Relaxed structures: amorphous As35Ge23Se42

A learned potential made each cell by melting and quenching, and DFT then relaxed it at 0 K.

A cell of the glass, with its volume free (As34Ge22Se41), relaxed in r2SCAN+rVV10:
97
Lattice="13.9839 0 0 0 13.9839 0 0 0 13.9839" pbc="T T T"
Se 13.161 1.318 0.439
Se 12.16 5.135 0.676
As 8.332 6.262 0.738
Ge 10.79 10.538 0.674
Se 1.372 10.799 0.834
Ge 6.304 7.828 0.88
Se 5.941 2.959 1.023
As 6.27 11.69 1.43
Se 1.771 3.916 1.46
Ge 13.461 3.336 1.627
Se 4.494 6.505 1.633
Se 10.913 8.371 1.6
As 8.329 13.112 1.736
Se 1.147 7.372 1.984
Se 3.172 0.049 2.421
Ge 5.766 4.734 2.569
Se 10.06 11.603 2.79
Se 6.942 9.153 2.91
Ge 1.428 9.551 2.894
Se 7.996 5.499 2.974
Ge 4.467 12.161 3.148
Ge 9.308 9.196 3.182
As 8.3 1.088 3.346
Se 13.966 13.119 3.552
Se 12.978 2.803 3.878
Se 3.48 10.107 4.016
As 6.013 1.195 4.236
Se 13.461 9.456 4.219
As 1.892 0.169 4.521
As 1.296 2.69 4.547
Se 4.496 4.218 4.482
As 4.831 6.605 5.07
As 5.695 12.908 5.236
Se 2.555 7.272 5.345
Se 10.172 8.631 5.277
Ge 13.656 11.536 5.313
As 7.866 11.722 5.318
Ge 8.973 13.955 5.402
Se 11.319 0.105 5.632
As 6.484 2.549 6.312
Se 11.374 4.803 6.268
As 8.844 4.832 6.442
Se 0.175 5.315 6.633
As 11.565 11.921 6.583
Ge 8.837 7.264 6.779
As 1.598 11.545 6.845
As 0.779 3.114 7.018
As 4.324 1.542 7.237
Se 8.291 1.248 7.281
Se 6.761 8.267 7.311
As 3.184 3.782 7.446
As 5.246 6.341 7.471
Ge 3.384 8.154 7.549
Se 0.843 13.731 7.543
Se 7.721 11.375 7.664
Ge 5.988 13.119 7.866
Se 10.568 7.794 8.357
As 11.489 5.561 8.53
As 0.006 10.489 8.504
As 12.821 12.687 8.571
As 9.35 4.263 8.788
As 3.846 11.926 8.812
Se 1.688 7.316 9.182
Ge 4.653 1.814 9.635
As 4.693 9.754 9.614
As 3.001 3.614 9.957
As 8.261 5.988 10.169
Se 11.135 10.443 10.317
Se 6.832 2.204 10.444
Ge 2.543 9.007 10.62
As 1.157 11.086 10.608
Se 8.002 13.068 10.59
As 4.212 13.499 10.627
Se 4.496 5.331 10.769
Se 0.737 0.699 10.891
Se 12.343 3.374 11.108
Ge 6.651 4.433 11.243
As 6.077 10.051 11.722
Ge 9.701 11.807 11.672
Se 10.018 6.321 11.833
Ge 13.049 10.424 11.8
Ge 6.08 12.49 11.926
As 2.396 13.791 12.364
Ge 0.01 2.333 12.453
As 3.176 7.815 12.671
Se 13.182 8.193 12.672
Se 10.994 13.451 12.747
Ge 10.918 4.292 12.775
As 1.968 3.77 13.047
Se 3.479 1.876 13.084
Se 8.807 10.371 13.344
Se 9.246 2.73 13.376
Ge 7.373 4.239 13.605
As 4.737 9.479 13.699
As 12.592 11.96 13.733
Ge 1.216 8.57 13.922
Se 5.765 13.652 13.979

A cell of the glass, with its volume free (As34Ge23Se41), relaxed in r2SCAN+rVV10:
98
Lattice="14.1163 0 0 0 14.1163 0 0 0 14.1163" pbc="T T T"
As 0.928 4.213 0.119
Se 11.154 5.529 0.123
As 4.138 7.302 0.065
As 0.651 8.311 0.486
Se 8.227 1.685 0.78
Ge 10.885 11.856 1.044
Ge 12.837 4.175 1.103
As 1.542 10.513 1.116
Ge 6.42 4.745 1.411
As 3.944 10.055 1.397
Ge 12.623 8.893 1.521
As 3.278 5.605 1.571
Ge 4.043 12.646 1.596
Se 11.958 2.108 1.88
As 8.509 3.644 2.105
As 5.34 6.877 2.093
Se 2.157 14.094 2.088
Ge 11.402 6.838 2.186
Se 9.081 10.964 2.321
Ge 1.354 6.973 2.393
Se 12.658 12.562 2.404
As 5.693 13.939 2.994
Se 13.364 5.526 3.089
Se 6.451 3.259 3.385
As 12.819 10.416 3.511
As 1.168 10.557 3.564
Se 9.434 0.536 3.82
Se 2.96 3.062 3.776
Ge 3.513 0.687 3.894
Se 8.319 7.671 4.113
Ge 8.709 12.419 4.153
Se 1.543 8.318 4.347
Ge 10.61 6.967 4.592
Se 6.341 12.301 4.63
Se 10.198 4.483 5.103
Se 13.442 1.256 5.335
Se 5.044 7.443 5.404
Ge 7.563 4.433 5.623
As 2.327 3.81 5.929
Se 10.004 11.563 5.964
Se 2.904 13.994 6.03
Ge 9.482 0.98 6.173
Ge 7.244 7.855 6.201
Ge 1.359 1.618 6.551
Ge 11.702 1.866 6.89
Se 7.689 2.308 6.882
As 4.623 3.938 6.944
As 11.785 4.378 7.005
Se 10.953 8.101 7.28
As 0.059 10.038 7.325
As 3.734 7.706 7.376
Se 7.272 9.892 7.42
As 8.824 13.074 7.42
Se 7.625 6.2 7.912
Se 4.389 11.521 8.377
As 0.547 12.159 8.412
As 4.841 2.096 8.628
Ge 5.25 9.307 8.55
As 4.368 5.672 8.689
Ge 12.15 9.673 8.688
Ge 9.739 6.812 8.832
As 0.975 8.282 8.829
Se 0.986 1.412 8.863
Se 12.04 0.851 9.006
Se 10.612 4.593 9.087
As 2.043 5.074 9.339
As 10.13 13.555 9.448
Ge 2.786 2.751 9.721
As 2.515 11.808 9.879
As 6.426 3.399 10.074
As 11.158 11.387 10.158
As 13.119 8.199 10.411
As 2.152 9.533 10.637
As 13.417 12.172 10.57
Se 5.618 8.191 10.65
Se 13.682 3.841 10.919
Se 9.749 7.847 10.977
Se 7.146 1.408 11.213
Se 2.43 6.026 11.507
Ge 7.7 8.972 11.471
Se 7.675 11.346 11.465
As 0.002 10.079 11.761
Se 2.884 1.836 11.903
Se 10.768 2.675 12.147
As 5.536 4.8 12.089
As 0.142 5.719 12.369
Ge 0.706 2.505 12.535
Se 7.927 4.989 12.5
Ge 8.453 2.666 12.752
Se 13.787 0.462 13.034
As 4.431 10.629 13.12
Se 4.466 13.05 13.366
Se 10.286 13.411 13.475
As 6.803 10.961 13.716
Ge 11.663 1.21 13.786
Se 7.659 8.634 13.8
Se 11.397 9.939 13.879
Se 5.062 3.421 14.011

A cell of the glass, with its volume free (As36Ge23Se43), relaxed in r2SCAN+rVV10:
102
Lattice="14.2591 0 0 0 14.2591 0 0 0 14.2591" pbc="T T T"
Se 0.259 8.044 0.162
Se 0.735 0.017 0.347
As 12.482 5.182 0.421
Se 8.556 9.606 0.384
As 6.726 11.121 0.445
As 10.944 3.266 0.904
Ge 1.519 12.108 0.901
Ge 12.707 14.152 1.037
Se 4.456 2.83 1.109
Se 3.619 11.752 1.482
Se 9.513 0.35 1.812
Se 9.641 6.599 1.758
Se 12.763 2.102 1.916
Se 6.109 7.443 1.863
Se 14.003 10.843 1.909
As 8.216 8.451 2.455
As 8.689 12.488 2.659
As 10.739 11.031 2.932
As 12.718 12.574 2.976
Se 2.779 7.459 3.187
Se 0.254 4.479 3.533
Se 7.126 4.221 3.692
Ge 10.478 6.149 3.903
Ge 5.057 7.253 3.959
Se 10.933 3.874 4.17
Se 12.536 7.46 4.175
As 3.686 3.978 4.342
Se 0.115 0.904 4.394
Ge 1.986 5.697 4.552
As 6.492 0.429 4.71
As 8.15 2.39 4.888
As 8.611 13.363 5.006
As 5.565 5.171 5.306
As 10.846 11.018 5.443
As 2.993 11.306 5.392
Ge 0.189 3.036 5.502
Se 5.469 9.019 5.545
Se 9.169 7.142 5.62
Se 0.578 11.659 5.591
As 8.384 10.965 5.688
Se 3.212 0.499 5.774
Ge 11.096 8.595 5.823
Se 11.238 0.932 5.93
As 3.111 8.92 6.126
Ge 2.618 2.857 6.228
Ge 0.86 13.918 6.238
Ge 12.038 3.495 6.319
Ge 13.038 6.056 6.331
Se 1.179 6.388 6.692
As 5.506 0.792 6.941
Se 7.837 3.242 7.136
Se 12.29 7.921 7.742
As 3.316 11.908 7.792
As 5.779 12.816 7.869
Ge 10.1 3.164 8.031
Ge 4.15 5.687 7.961
Ge 8.605 11.3 8.146
As 10.681 0.622 8.18
Se 3.507 3.283 8.34
As 8.366 13.754 8.343
Se 0.084 0.279 8.406
As 3.468 9.537 8.515
As 12.429 13.068 8.45
As 1.368 10.783 8.934
Se 6.422 5.739 9.018
As 6.784 9.908 9.027
As 10.468 9.946 9.13
As 8.626 8.231 9.289
Se 13.841 4.665 9.59
Se 9.793 4.583 9.941
Se 3.034 5.801 10.325
Ge 5.458 13.177 10.312
Se 14.218 8.494 10.413
As 8.739 14.239 10.75
Se 12.357 12.801 10.844
Ge 0.721 6.284 10.937
As 6.508 1.027 10.985
Ge 11.906 4.295 10.981
Se 3.154 13.412 10.992
As 2.635 11.057 11.117
Ge 6.637 11.141 11.157
Ge 10.574 11.189 11.224
Ge 6.357 6.384 11.293
Se 8.315 7.735 11.63
Se 12.339 2.093 11.738
As 4.156 7.541 11.717
Se 3.444 2.527 12.018
As 8.535 12.227 12.311
Se 11.682 6.029 12.584
Ge 13.791 9.372 12.588
Se 0.747 11.47 12.642
Se 6.772 4.596 12.811
Se 5.378 10.17 12.947
As 10.344 2.027 13.073
Se 11.52 9.911 13.068
Se 6.382 0.443 13.309
Ge 4.515 4.157 13.414
Ge 1.219 6.124 13.354
As 4.035 0.989 13.809
As 3.611 6.406 13.845
As 10.618 13.996 13.989
Se 0.342 4.102 14.174

A cell of the glass, with its volume free (As34Ge23Se41), relaxed in r2SCAN+rVV10:
98
Lattice="14.0805 0 0 0 14.0805 0 0 0 14.0805" pbc="T T T"
As 5.584 6.742 0.336
As 13.887 3.237 0.535
Ge 10.517 7.947 0.686
Ge 12.684 9.176 0.899
Se 11.851 11.406 0.974
Ge 1.759 8.587 1.07
As 3.198 6.473 1.191
Se 7.167 12.966 1.202
As 5.28 2.949 1.274
Se 2.871 10.68 1.317
As 7.729 2.783 1.378
Se 10.972 4.085 1.352
Se 0.111 5.375 1.573
Se 10.663 0.476 1.779
Ge 8.377 0.599 2.392
Se 1.009 13.805 2.477
Ge 0.428 1.982 2.635
Se 9.153 7.396 2.58
Se 0.029 8.573 2.75
Se 6.135 9.24 2.852
As 1.9 5.355 3.22
Ge 10.47 5.501 3.198
Ge 4.006 10.218 3.328
Se 2.469 3.106 3.373
Ge 13.5 12.457 3.84
Ge 11.802 0.26 3.895
Se 12.851 2.432 4.243
As 7.724 11.847 4.213
Se 9.192 3.915 4.381
Se 12.31 6.201 4.52
Se 3.113 8.377 4.57
Se 4.125 12.161 4.596
As 8.017 0.182 4.786
As 6.369 5.804 4.833
Se 9.765 10.734 4.765
Ge 5.496 8.121 4.885
As 10.214 0.439 5.815
Se 4.524 4.629 5.859
Ge 6.033 11.652 6.066
Se 0.191 13.114 6.153
As 10.393 3.823 6.48
Ge 10.558 12.165 6.494
As 11.082 6.263 6.604
Se 13.692 9.251 6.606
Se 1.172 5.682 6.692
Se 6.15 9.332 6.806
As 7.507 6.063 7.058
As 8.047 3.672 7.213
As 12.924 11.577 7.336
As 1.707 3.376 7.423
Se 6.29 0.97 7.634
Ge 13.129 5.337 7.692
As 13.372 2.842 7.922
As 5.175 5.768 7.917
Ge 4.869 13.009 7.933
Se 8.983 11.565 8.215
Se 3.049 8.604 8.576
Ge 0.701 8.952 8.695
As 1.998 12.052 9.147
Se 2.879 1.193 9.159
As 12.204 13.429 9.482
Se 5.002 4.113 9.624
As 8.107 3.778 9.677
Se 13.835 6.804 9.652
Se 5.798 11.549 9.733
As 8.308 13.377 9.671
As 6.309 2.018 9.775
Se 10.077 7.299 9.763
As 2.054 3.349 9.95
Ge 3.718 10.494 10.002
Se 10.301 2.919 10.204
As 0.084 10.868 10.159
Ge 10.266 0.567 10.265
As 13.754 2.88 10.369
Se 6.537 7.716 10.516
Ge 13.858 0.503 10.896
As 2.15 13.783 10.899
As 11.289 11.653 10.972
As 12.048 7.603 11.146
Se 2.888 6.419 11.433
Ge 8.588 7.409 11.657
As 9.469 13.036 11.931
Ge 4.794 7.659 12.214
Se 12.425 5.484 12.253
Se 3.949 9.876 12.349
As 0.831 10.907 12.536
Se 8.558 5.336 12.789
Ge 12.744 12.06 12.945
Se 9.254 9.192 13.149
As 6.676 0.049 13.24
Se 13.136 0.333 13.164
As 0.244 8.642 13.183
Se 8.179 1.926 13.288
Se 1.864 2.905 13.348
Ge 3.05 4.96 13.329
As 5.437 4.457 13.385
Ge 10.668 5.733 13.796
Se 4.636 1.186 13.85

A cell of the glass, with its volume free (As36Ge23Se43), relaxed in r2SCAN+rVV10:
102
Lattice="14.3225 0 0 0 14.3225 0 0 0 14.3225" pbc="T T T"
As 5.156 8.419 0.002
Se 8.08 5.316 0.087
As 7.236 11.226 0.275
Ge 13.939 12.435 0.412
Ge 4.41 6.138 0.561
Se 12.507 6.207 0.561
Se 6.311 13.413 0.563
Ge 1.799 9.25 0.702
Ge 10.748 10.165 0.688
As 9.44 12.213 0.747
As 9.812 1.385 0.918
As 1.907 6.311 0.933
Se 1.744 11.814 1.29
As 0.968 4.01 1.395
As 13.451 1.33 1.471
As 6.989 3.78 1.619
Se 3.151 2.987 1.699
As 10.517 3.608 1.75
As 7.689 7.062 1.715
Se 3.982 9.369 1.871
Se 12.652 13.452 2.14
Ge 12.646 7.672 2.388
As 5.771 5.695 2.61
Se 0.206 9.176 2.84
Se 10.896 9.231 2.859
Se 3.92 13.745 3.104
As 12.14 2.472 3.277
As 9.375 6.205 3.334
As 8.708 3.826 3.445
Ge 13.942 4.207 3.542
Ge 3.187 1.635 3.625
Se 7.318 10.899 3.868
As 12.848 6.301 4.381
As 1.005 1.194 4.652
As 0.528 7.747 4.843
Se 7.741 0.415 4.953
Se 4.785 2.66 5.073
Se 4.635 8.414 5.135
Se 10.683 12.578 5.061
Ge 8.37 7.39 5.279
Ge 8.318 12.459 5.325
As 4.112 13.016 5.35
Se 0.769 3.432 5.545
Se 0.117 11.485 5.478
Ge 6.87 9.344 5.763
Ge 5.601 0.588 5.935
As 10.459 8.472 6.156
As 13.652 9.272 6.483
As 2.238 14.275 6.46
As 7.77 5.427 6.627
As 13.257 0.252 7.164
Ge 11.174 13.296 7.284
Se 13.255 6.428 7.45
Ge 4.138 8.536 7.388
Se 2.345 6.86 7.459
As 0.534 12.705 7.486
Se 7.858 11.863 7.573
Ge 9.529 10.16 7.725
As 3.087 1.736 8.093
Ge 1.154 8.949 8.123
Se 9.752 0.654 8.21
As 9.696 5.186 8.189
Se 2.983 10.482 8.172
As 5.526 1.105 8.339
As 10.77 7.451 8.412
Ge 6.567 6.1 8.636
Se 11.409 11.394 8.711
Se 12.427 3.219 8.903
Se 4.765 4.467 8.897
Se 5.304 13.173 9.1
Se 5.524 8.185 9.248
Se 8.709 8.585 9.276
As 13.271 1.04 9.504
Ge 2.937 5.769 9.577
Ge 13.843 6.337 9.71
Se 1.014 4.428 9.864
Se 2.219 0.804 10.104
Se 8.227 5.242 10.115
As 10.954 0.439 10.292
Se 0.554 8.456 10.355
As 10.834 2.931 10.734
Ge 4.139 13.972 10.995
Se 12.11 6.163 11.281
As 8.226 13.041 11.424
As 9.59 10.294 11.774
Ge 3.221 6.601 11.87
Se 5.29 1.448 12.035
As 7.198 10.924 12.114
Se 3.522 12.155 12.281
Se 3.636 8.86 12.461
Se 12.238 3.148 12.727
Se 4.817 5.093 12.755
As 10.262 12.547 12.773
Ge 7.124 0.241 12.966
Se 1.233 5.725 12.988
Ge 13.455 7.475 12.952
Se 0.261 13.852 12.989
Se 8.602 2.121 13.273
Se 9.907 8.581 13.448
As 11.887 1.06 13.884
Se 12.906 10.436 13.948
Ge 2.598 13.688 14.036

A cell of the glass, with its volume free (As34Ge23Se41), relaxed in r2SCAN+rVV10:
98
Lattice="14.088 0 0 0 14.088 0 0 0 14.088" pbc="T T T"
Ge 7.444 7.037 0.19
Ge 11.045 4.032 0.311
As 1.881 5.255 0.268
Se 3.585 11.47 0.602
Se 3.284 0.788 0.675
Se 5.391 6.054 0.723
Se 10.432 1.863 1.147
Ge 4.459 2.855 1.234
Se 10.731 11.141 1.198
Se 14.081 2.259 1.306
Se 0.82 8.599 1.352
Se 6.883 13.676 1.434
As 0.308 12.412 1.794
As 11.252 5.842 1.993
Se 8.332 8.235 2.018
Ge 1.932 10.578 2.088
As 6.64 1.866 2.175
Ge 1.839 1.307 2.448
Ge 5.108 12.384 2.351
As 12.274 1.421 2.668
Ge 12.342 11.595 2.895
As 5.28 10.005 2.987
As 9.376 4.55 3.098
Se 13.173 5.3 3.3
Se 3.096 2.932 3.714
Ge 8.194 6.557 3.734
Se 0.957 13.62 3.765
Ge 5.136 1.576 4.059
Se 12.659 9.627 4.215
As 3.134 10.257 4.25
Ge 12.263 3.347 4.333
Se 6.063 5.711 4.257
As 3.026 7.795 4.307
Se 4.435 13.442 4.382
As 11.669 13.035 4.778
As 6.642 9.679 5.014
As 9.536 11.781 4.961
As 10.105 4.014 5.388
Ge 5.253 7.652 5.426
Se 9.061 7.719 5.614
Se 0.087 2.782 5.679
Se 8.197 13.618 5.741
As 10.993 6.331 5.902
Se 5.927 2.567 6.065
As 12.74 11.193 6.118
Se 13.86 6.962 6.464
Ge 2.031 7.589 6.513
Se 5.433 10.916 6.67
As 10.466 10.678 7.05
As 4.863 0.812 7.347
Se 3.159 5.698 7.463
Se 2.051 9.671 7.647
As 5.382 6.556 7.672
Ge 13.319 2.086 7.775
Se 10.971 1.976 7.874
Ge 8.123 12.995 8.024
Se 14.055 13.964 8.251
As 10.949 6.179 8.45
Se 7.014 10.89 8.405
Se 3.265 2.209 8.555
Se 3.416 12.511 8.657
As 10.456 12.516 8.74
Ge 13.272 7.309 8.778
As 6.827 0.868 8.866
Se 9.428 7.974 8.938
Se 13.002 9.696 9.141
Ge 2.059 0.28 9.275
As 5.152 8.42 9.299
Se 14.078 3.668 9.389
Ge 2.728 8.617 9.667
Ge 8.62 2.738 10.072
As 1.227 6.632 10.203
As 10.994 1.811 10.306
As 11.939 4.082 10.569
As 9.516 11.072 10.575
Se 6.298 5.099 10.94
Ge 3.516 12.23 11.016
As 5.709 0.763 11.062
Ge 11.643 9.931 11.087
Ge 9.193 7.329 11.221
Ge 8.743 4.915 11.415
As 5.385 7.29 11.5
Se 2.713 10.079 11.614
Se 2.035 14.012 11.62
Se 5.706 12.551 11.873
Se 7.706 1.619 12.112
As 0.363 7.719 12.23
Se 2.886 4.573 12.276
As 7.359 8.538 12.298
Se 13.067 11.411 12.275
Se 9.515 12.703 12.314
Se 11.155 7.991 12.418
As 12.902 3.66 12.803
Ge 5.133 4.124 13.202
As 11.573 12.678 13.613
As 13.674 5.848 13.658
As 2.344 7.648 13.804
Se 8.666 4.807 13.873
